Relaxed structures: amorphous C29B27N23H21 at 2.396 g/cm³

A learned potential made each cell by melting and quenching, and DFT then relaxed it at 0 K.

A cell of the glass, at a fixed density (B32C34H25N27), relaxed in r2SCAN+rVV10:
118
Lattice="9.2922 0 0 0 9.2922 0 0 0 9.2922" pbc="T T T"
N 8.906 1.779 0.005
N 4.316 2.451 0.011
B 1.727 4.52 0.201
H 3.466 2.106 0.461
N 0.468 5.351 0.629
B 5.505 1.828 0.713
N 6.651 2.673 0.666
B 3.345 6.355 0.738
N 0.212 8.052 0.738
B 1.774 8.379 0.711
C 3.16 4.73 0.807
B 5.947 5.719 0.809
B 7.851 1.942 1.041
N 7.343 5.842 0.989
B 6.624 8.825 1.205
H 2.046 0.122 1.254
C 0.318 4.061 1.331
B 0.673 6.681 1.399
N 5.59 0.58 1.548
N 2.182 7.078 1.467
H 9.133 8.61 1.506
C 4.8 6.512 1.657
H 0.84 1.019 1.917
B 7.814 6.735 2.029
C 3.614 4.495 2.266
N 6.971 7.926 2.32
H 2.447 7.283 2.418
H 7.743 0.462 2.638
C 8.102 1.491 2.566
C 0.754 4.005 2.63
B 5.627 7.43 2.613
H 6.801 3.955 2.699
C 4.276 5.588 2.732
N 9.126 6.547 2.66
B 5.268 1.183 2.817
C 0.279 1.364 2.779
N 3.962 1.959 2.784
H 5.194 3.499 3.089
C 4.124 3.354 3.19
C 0.84 2.677 3.294
B 0.567 5.493 3.304
H 3.591 8.154 3.442
C 2.823 8.906 3.545
B 3.197 1.087 3.594
C 7.18 3.684 3.682
C 7.441 2.193 3.844
H 8.107 4.237 3.785
C 1.602 8.575 4.032
C 0.714 0.491 4.099
C 4.6 5.931 4.117
C 5.228 7.223 4.111
C 6.121 1.373 4.174
H 8.021 0.076 4.391
C 1.542 1.722 4.408
H 6.525 4.066 4.468
N 1.068 5.941 4.603
C 0.495 2.674 4.744
C 3.909 3.725 4.675
H 5.5 2.076 4.757
B 1.608 7.221 4.871
H 8.624 7.401 4.911
C 8.795 0.542 5.035
C 2.855 1.569 5.047
C 8.472 2.043 5.049
H 1.967 3.874 5.121
B 6.163 0.154 5.24
C 4.232 5.032 5.152
C 5.539 8.058 5.164
C 3.443 2.766 5.549
N 1.037 3.72 5.488
B 0.434 4.989 5.469
H 7.141 7.555 5.475
H 2.699 0.799 5.783
N 8.15 7.561 5.811
N 2.336 7.301 6.109
H 5.296 7.644 6.131
N 8.512 5.115 6.175
N 8.04 2.613 6.35
H 4.232 0.294 6.403
H 2.394 8.268 6.418
B 8.356 9.051 6.354
N 6.899 0.389 6.645
C 4.062 5.318 6.641
B 8.289 6.417 6.738
H 5.764 3.396 6.75
B 6.988 1.849 6.873
C 3.421 2.941 6.986
B 8.264 3.933 6.968
B 3.054 6.492 7.046
H 6.376 6.056 7.1
C 4.135 0.415 7.49
N 5.921 2.674 7.461
C 3.767 4.204 7.487
H 0.707 8.544 7.475
N 9.125 9.033 7.696
B 4.513 1.977 7.827
B 2.056 2.603 7.789
B 5.4 5.939 7.785
N 1.684 1.246 7.946
H 0.407 6.573 7.947
B 2.686 0.208 8.004
N 5.021 8.619 8
B 6.37 9.243 8.13
C 8.602 6.654 8.167
C 4.653 7.38 8.209
B 0.307 0.978 8.375
N 8.058 4.066 8.448
N 1.313 3.576 8.487
C 3.242 7.111 8.482
H 6.054 1.022 8.621
N 2.42 8.29 8.666
B 6.628 3.613 8.791
B 8.515 8.072 8.821
N 5.578 4.805 8.951
B 4.166 4.101 9.055
B 0.023 3.207 9.232
B 8.38 5.47 9.15
N 7.2 8.68 9.205

A cell of the glass, at a fixed density (B31C34H24N27), relaxed in r2SCAN+rVV10:
116
Lattice="9.2604 0 0 0 9.2604 0 0 0 9.2604" pbc="T T T"
B 6.858 4.411 0.009
H 9.147 5.483 0.113
C 2.522 6.117 0.102
C 8.935 7.456 0.213
C 6.054 6.702 0.349
H 2.001 6.998 0.424
C 5.672 8.163 0.356
C 8.325 0.564 0.547
H 7.393 1.129 0.484
H 4.997 1.489 0.479
B 1.721 1.956 0.469
N 0.807 3.05 0.615
C 3.6 4.057 0.712
C 5.314 2.458 0.869
C 2.652 5.049 1.006
B 3.322 0.304 1.238
H 6.168 2.227 1.519
H 0.245 3.074 1.453
B 5.661 5.846 1.514
C 0.407 7.445 1.455
N 2.257 1.189 1.58
C 4.186 3.103 1.571
N 6.637 4.742 1.577
C 5.591 8.668 1.839
C 8.803 0.455 1.97
H 6.46 0.022 2.068
H 6.337 3.938 2.112
B 0.796 6.083 2.124
N 4.363 0.185 2.156
C 0.451 8.561 2.186
H 9.229 1.399 2.289
C 2.145 5.271 2.348
N 4.65 6.316 2.359
H 7.395 6.848 2.375
N 8.995 5.254 2.508
H 7.992 0.302 2.701
B 7.586 5.672 2.653
C 3.927 2.85 2.882
B 5.27 7.515 2.874
C 2.353 1.461 3.042
B 3.448 5.938 2.991
H 2.292 8.114 3.114
B 4.007 1.158 3.207
B 0.157 4.155 3.358
C 1.71 4.214 3.388
C 1.313 8.526 3.372
C 2.551 2.928 3.479
H 4.843 3.005 3.48
C 1.456 0.617 3.966
N 8.418 3.219 3.992
N 7.088 5.306 3.991
H 0.469 1.086 4.074
B 7.086 3.887 4.116
H 0.896 7.797 4.082
N 3.277 6.225 4.33
N 5.18 7.792 4.27
N 4.688 0.975 4.6
N 5.851 3.296 4.645
B 5.648 9.077 4.634
H 5.174 4.03 4.837
B 2.521 2.925 5.007
B 2.301 5.316 4.958
B 4.105 7.136 5.007
N 6.957 0.074 5.17
C 5.598 2.07 5.329
C 1.985 0.518 5.373
H 5.531 5.707 5.434
B 7.739 5.716 5.354
B 8.51 3.296 5.481
B 3.557 0.579 5.617
B 7.006 1.424 5.599
N 3.017 4.128 5.583
N 8.309 7.154 5.593
B 0.474 7.383 5.779
N 1.979 1.956 5.885
N 8.742 4.671 5.91
B 7.336 8.136 5.907
C 1.483 6.189 6.135
C 6.265 5.517 6.196
C 1.083 8.829 6.233
N 7.978 2.242 6.326
N 3.853 7.466 6.349
H 6.255 4.488 6.519
H 0.265 0.217 6.585
B 0.69 4.873 6.613
B 3.582 3.972 6.786
B 5.036 1.982 6.857
N 4.151 0.649 6.961
C 2.592 7.026 7.023
H 3.878 2.802 7.092
N 6.341 7.959 7.113
H 4.807 5.444 7.205
B 4.731 8.347 7.197
B 1.687 2.426 7.274
B 6.432 6.44 7.312
C 1.9 8.368 7.433
N 1.06 3.713 7.516
B 7.394 2.815 7.552
N 5.987 2.586 7.78
C 3.971 5.04 7.806
H 8.561 6.151 7.934
B 2.782 0.329 8.002
C 3.007 6.081 8.103
H 1.205 8.165 8.244
N 2.038 1.573 8.361
B 6.85 8.337 8.493
N 8 3.629 8.572
B 0.176 3.524 8.674
C 6.63 5.905 8.688
N 9.086 6.298 8.781
C 4.539 8.385 8.792
C 5.586 3.346 8.944
C 4.379 4.173 8.854
C 8.199 8.531 9.07
H 9.025 1.161 9.227
N 3.503 9.058 9.187

A cell of the glass, at a fixed density (B32C34H25N27), relaxed in r2SCAN+rVV10:
118
Lattice="9.2922 0 0 0 9.2922 0 0 0 9.2922" pbc="T T T"
B 6.033 0.972 0.148
N 6.813 2.202 0.081
N 8.298 4.103 0.142
C 5.412 2.408 0.439
N 8.576 9.152 0.705
H 1.746 5.91 0.874
C 2.388 1.264 0.954
C 3.519 4.775 0.96
B 7.386 8.455 1.038
H 4.237 0.265 1.063
B 8.622 6.322 1.121
C 3.436 7.144 1.066
H 2.633 2.305 1.17
N 6.253 0.006 1.257
H 4.476 7.028 1.414
N 7.41 7.084 1.397
B 8.647 4.118 1.523
C 2.666 5.892 1.456
B 4.89 4.506 1.607
B 0.321 9.104 1.627
C 3.368 0.321 1.704
H 0.488 1.862 1.723
N 1.155 1.047 1.831
C 5.027 2.964 1.763
H 3.981 2.656 1.87
C 2.887 8.23 1.874
N 9.122 5.327 2.077
H 7.763 2.317 2.17
N 5.849 5.34 2.249
B 6.291 6.723 2.188
N 8.567 2.91 2.337
H 0.046 7.14 2.442
B 5.771 9.146 2.555
C 0.529 8.049 2.697
C 2.254 6.136 2.946
C 2.007 7.683 2.945
N 5.755 7.803 3.035
B 3.736 1.119 3.061
B 5.588 2.501 3.061
B 0.83 5.33 3.244
N 5.244 1.044 3.447
B 1.483 1.113 3.417
H 8.091 9.023 3.505
B 9.149 3.244 3.615
N 1.17 3.848 3.556
B 5.847 4.882 3.629
N 2.695 1.859 3.712
H 7.666 7.052 3.822
H 2.254 8.136 3.903
C 9.022 8.569 3.896
B 2.414 3.317 3.98
N 6.098 3.442 3.98
B 2.97 5.609 4.248
B 5.155 7.313 4.22
H 8.444 5.298 4.448
C 0.525 0.463 4.462
N 5.514 5.922 4.54
N 3.359 4.245 4.575
N 9.2 5.975 4.606
C 8.413 7.286 4.578
B 7.172 2.822 4.724
N 8.45 3.422 4.832
B 5.692 1.105 4.91
N 4.22 8.148 4.919
N 7.061 1.446 5.08
N 2.711 6.368 5.447
B 3.87 0.016 5.727
C 0.158 1.069 5.659
B 3.13 7.633 5.725
H 1.855 2.315 5.819
C 7.621 7.525 5.834
N 4.701 1.135 5.883
B 5.753 5.599 5.937
C 3.657 4.103 5.999
B 0.323 5.564 6.034
C 7.981 0.838 6.101
B 9.185 3.48 6.116
H 0.989 7.596 6.118
C 0.896 2.202 6.33
C 1.897 5.743 6.434
C 7.473 8.76 6.41
C 4.871 4.485 6.537
C 6.752 6.572 6.546
H 5.477 8.35 6.624
N 2.811 8.815 6.559
H 7.695 4.882 6.727
C 0.906 6.782 6.825
H 7.833 1.415 7.015
B 2.461 4.452 6.994
C 8.733 4.626 7.005
B 4.786 1.127 7.325
C 6.269 8.6 7.326
H 6.123 3.206 7.523
B 2.067 9.277 7.735
C 5.296 3.878 7.811
C 6.525 7.197 7.884
B 1.174 2.392 7.958
N 5.715 0.398 8.074
C 3.745 1.828 8.201
B 0.466 7.324 8.153
N 0.776 8.787 8.209
C 1.986 3.825 8.363
H 4.007 6.408 8.438
H 5.788 4.599 8.48
B 8.819 5.038 8.5
H 5.717 6.77 8.461
H 7.429 7.191 8.473
H 2.525 7.264 8.461
H 4.062 8.178 8.571
C 2.576 1.157 8.665
N 9.233 1.883 8.694
C 4.348 3.061 8.706
H 1.303 4.526 8.834
B 9.215 0.468 8.85
C 3.524 7.285 8.871
B 8.082 2.712 9.092
N 9.178 6.371 9.06
C 3.23 3.923 9.231

A cell of the glass, at a fixed density (B32C34H25N27), relaxed in r2SCAN+rVV10:
118
Lattice="9.2922 0 0 0 9.2922 0 0 0 9.2922" pbc="T T T"
C 5.843 3.802 0.144
N 2.834 7.955 0.097
C 9.134 5.79 0.349
H 4.938 4.374 0.364
B 1.395 8.279 0.355
C 7.996 4.873 0.542
N 7.765 8.196 0.733
N 5.174 9.202 0.709
N 0.959 4.888 0.825
H 3.312 8.476 0.859
N 3.432 1.778 0.971
B 2.359 4.964 0.984
B 5.929 7.922 1.009
H 5.725 1.962 1.259
C 0.403 3.72 1.333
B 8.817 7.085 1.299
C 6.032 2.988 1.382
B 4.303 0.71 1.482
C 8.355 3.843 1.454
N 1.108 2.551 1.617
N 0.809 7.866 1.579
H 7.693 8.799 1.571
B 2.646 2.59 1.942
C 7.466 2.889 2.052
N 2.845 4.21 2.125
B 0.375 1.464 2.181
H 5.584 4.798 2.314
H 8.396 6.729 2.348
C 8.153 1.611 2.416
H 7.079 5.604 2.364
N 5.772 7.453 2.419
C 5.438 3.748 2.585
N 4.362 0.265 2.837
C 0.941 8.429 2.797
C 1.173 0.472 3.042
B 6.492 6.364 3.006
H 0.651 3.38 3.107
B 3.991 3.708 3.13
B 4.962 8.336 3.218
H 1.585 5.74 3.252
N 3.273 2.411 3.409
C 6.636 3.276 3.35
B 2.165 4.659 3.439
C 7.451 1.06 3.484
H 9.211 6.881 3.707
H 2.998 7.013 3.746
B 3.977 1.153 3.947
C 6.464 1.948 3.933
C 0.706 7.59 3.896
N 1.144 3.622 3.966
H 7.121 3.999 3.983
H 7.859 8.286 4.03
C 1.782 0.926 4.247
H 3.951 5.58 4.229
B 1.934 6.73 4.195
N 3.512 4.667 4.308
B 2.092 2.48 4.422
N 6.477 6.136 4.458
C 7.542 9.231 4.463
N 4.842 8.045 4.648
N 8.83 5.284 4.693
C 2.868 0.296 4.842
B 9.253 3.919 4.794
H 0.523 8.097 4.822
C 5.52 1.442 4.857
H 0.242 0.206 5.176
B 5.656 6.985 5.205
B 6.083 9.268 5.171
B 7.531 5.561 5.272
B 3.568 8.472 5.461
C 8.519 0.292 5.608
N 8.556 2.977 5.599
N 1.731 6.226 5.573
H 5.064 3.352 5.68
B 3.182 4.244 5.702
N 2.488 3.023 5.773
B 0.49 5.622 5.82
C 5.31 2.336 6.023
B 8.986 1.678 6.129
H 8.507 8.807 6.38
B 7.521 3.498 6.483
B 2.826 6.453 6.529
H 4.438 1.964 6.559
C 6.037 8.671 6.612
C 5.826 7.316 6.661
N 3.376 5.118 6.845
C 7.569 5.069 6.757
N 3.28 7.811 6.798
B 1.928 2.652 7.002
N 0.764 1.729 7.092
C 6.442 2.556 7.101
C 9.131 5.204 7.176
H 4.893 3.835 7.612
H 0.217 4.254 7.575
C 5.924 0.082 7.771
B 1.307 0.671 7.88
B 6.806 1.308 7.929
C 6.723 5.511 7.884
C 5.93 6.583 7.857
N 2.756 0.756 8.027
H 8.714 7.1 7.988
B 3.098 4.528 8.132
H 1.09 6.622 8.126
B 3.422 8.724 8.072
C 5.482 3.113 8.166
N 2.535 3.18 8.248
C 0.063 6.248 8.215
H 4.815 2.29 8.415
C 5.001 8.79 8.644
H 8.584 1.934 8.718
N 0.577 9.033 8.738
N 7.885 1.204 8.83
B 2.985 1.925 8.896
C 5.23 7.238 8.963
C 6.88 4.795 9.127
N 3.222 5.457 9.241
B 3.758 6.753 9.233
B 8.465 9.219 9.155

A cell of the glass, at a fixed density (B31C34H24N27), relaxed in r2SCAN+rVV10:
116
Lattice="9.2604 0 0 0 9.2604 0 0 0 9.2604" pbc="T T T"
B 2.482 0.535 0.005
C 7.672 0.67 0.095
B 7.678 4.877 0.142
C 4.838 6.998 0.079
C 4.133 5.797 0.243
B 0.026 1.769 0.314
N 5.322 2.926 0.266
B 4.62 1.794 0.522
C 7.786 2.064 0.545
H 0.26 4.22 0.652
H 4.691 8.971 0.681
N 0.333 7.732 0.761
C 4.333 7.995 0.883
N 7.348 9.049 1.134
C 2.683 4.331 1.218
H 0.919 7.112 1.306
N 7.298 5.143 1.448
C 3.404 5.528 1.394
B 8.369 8.01 1.433
C 2.126 0.733 1.507
C 0.726 1.223 1.492
B 5.88 2.84 1.701
H 2.775 1.568 1.828
C 7.371 2.386 1.891
H 1.142 3.05 1.887
C 3.325 7.824 1.91
N 5.177 1.304 1.983
B 6.263 0.165 2.052
C 1.893 3.743 2.294
C 3.017 6.51 2.319
C 2.389 8.801 2.348
B 6.158 5.078 2.366
B 8.274 5.724 2.387
N 5.397 3.936 2.531
N 8.076 7.135 2.536
C 0.012 1.106 2.702
H 8.751 3.869 2.882
C 8.064 1.893 2.969
B 1.23 4.926 3.042
B 6.759 7.253 3.035
N 9.067 4.812 3.124
N 6.054 8.469 3.087
B 4.466 1.454 3.318
N 5.987 6.102 3.337
C 2.003 6.214 3.266
C 1.486 8.542 3.395
C 0.382 0.151 3.622
B 2.407 2.965 3.626
B 4.547 3.839 3.634
N 3.776 2.642 3.719
H 7.699 9.036 3.842
C 1.373 7.243 3.92
B 5.038 8.46 4.083
H 6.766 3.958 4.207
N 4.514 0.48 4.329
B 4.923 6.127 4.324
C 7.672 2.053 4.387
C 8.528 9.077 4.547
H 0.522 2.717 4.62
N 4.335 4.857 4.618
N 1.531 2.607 4.722
C 6.938 3.11 4.84
N 4.583 7.378 4.929
H 0.197 5.863 4.989
C 0.45 6.919 5.038
C 8.487 7.734 5.125
C 8.028 0.983 5.327
H 2.939 8.686 5.548
B 3.931 0.423 5.617
C 7.338 7.339 5.692
B 1.915 1.789 5.819
H 6.547 8.075 5.754
B 4.262 4.591 6.035
H 1.039 7.074 5.961
H 7.599 5.323 6.091
B 3.697 7.851 6.111
C 6.48 3.156 6.187
H 0.728 4.966 6.249
H 0.874 1.198 6.289
N 3.142 1.411 6.348
N 7.114 6.174 6.392
H 4.511 2.649 6.628
C 7.732 1.01 6.658
C 5.127 3.534 6.737
H 1.884 3.935 6.714
H 4.644 5.979 6.918
H 8.793 7.848 6.892
N 4.653 9.006 6.945
N 1.049 4.41 7.032
C 6.943 2.135 7.115
C 3.657 5.492 7.121
B 2.771 6.767 7.172
B 7.541 3.632 7.323
B 3.797 0.824 7.504
B 5.937 8.522 7.646
B 0.964 1.115 7.658
B 6.5 6.037 7.667
H 6.194 1.813 7.827
B 9.181 3.597 7.765
N 8.669 8.035 7.879
B 7.627 9.247 7.87
N 1.64 6.696 8.09
N 0.494 2.257 8.242
H 8.194 7.213 8.243
N 6.707 4.681 8.282
B 1.293 5.244 8.345
N 5.804 7.17 8.302
N 1.586 9.241 8.253
B 5.257 3.882 8.357
C 3.852 4.836 8.48
B 0.8 7.934 8.599
H 2.366 3.165 8.683
N 3.68 1.182 8.87
H 7.416 2.724 9.041
C 2.614 4.155 9.042
N 9.161 4.659 9.063
